Crystal record: Ba3Ru2O8 (R-3m)

This crystal was derived from Ba3Fe2O8 (R-3m; itself a constructed crystal) by replacing Fe by Ru.

Method
VASP relaxed the cell in r2SCAN, with PBE PAW potentials (O, Ru_pv, Ba_sv_GW), a 520 eV cutoff, Gaussian smearing of 0.1 eV. A copy was also relaxed with PBEsol (VASP) and the machine-learned potential CHGNet 0.3.0.

Computing times, on virtual CPUs of a shared Intel Xeon server
Method | k-points | One run
r2SCAN (VASP) | 7×7×7 | not given
r2SCAN (GPAW) | 7×7×7 | 39 min on 8 CPUs
PBEsol (VASP) | 7×7×7 | not given
HSE06 (VASP) | 4×4×4 | not given
CHGNet 0.3.0 | n/a | under 1 s on 1 CPU
PBEsol+DMFT (w2dynamics) | 6×6×6 | not given
One run is the wall time to compute the 13-atom cell from scratch, at fixed geometry with those k-points, plus any analysis of its bands, orbitals and charges, which differs between methods. DMFT's k-points and times are for primitive cells, which can have fewer atoms, and one run covers its bands and all the iterations of its loop.

A machine-learned potential finds that this structure, once disturbed, distorts and gains at least 9 meV per atom. r2SCAN often misses the gap of magnetic compounds like this one. Bulk Ba3Ru2O8 was computed with parallel spins. At its relaxed geometry under PBEsol, one antiparallel start ends within 15 meV per magnetic atom, so the true order is left open.

Structure
data_Ba3Ru2O8
_symmetry_space_group_name_H-M 'R-3m'
_symmetry_Int_Tables_number 166
_cell_length_a 5.858
_cell_length_b 5.858
_cell_length_c 21.719
_cell_angle_alpha 90
_cell_angle_beta 90
_cell_angle_gamma 120
loop_
_atom_site_label
_atom_site_fract_x
_atom_site_fract_y
_atom_site_fract_z
O1 0 0 0.3211
O2 0.1655 0.331 0.1022
Ru1 0 0 0.4043
Ba1 0 0 0
Ba2 0 0 0.2029

Properties
Method | Formation energy (eV/atom) | Spin moment per atom (μB) | Volume per atom (Å³) | Bulk modulus (GPa)
r2SCAN | −2.033 | 0.15 | 16.55 | n/a
PBEsol | −1.869 | 0.15 | 16.06 | n/a
CHGNet 0.3.0 | n/a | n/a | 17.62 | 50

It has no band gap in r2SCAN, and the states at the Fermi level are mainly Ru d and O p. Dynamical mean-field theory (PBEsol+DMFT in w2dynamics; U = 4.8 eV and J = 0.62 eV on Ru d; a static U of 8 eV on O p) describes the paramagnet at 600 K. Such results depend on U and J, and some true Mott insulators stay metals. The paramagnet is a bad metal, in which d electrons of Ru scatter too strongly to form quasiparticles, so it has no mass enhancement. It has unscreened d moments of up to 0.7 μB.

Stability
At 0 K, CHGNet 0.3.0 finds it unstable, with imaginary vibration at the zone centre (down to 60i cm⁻¹).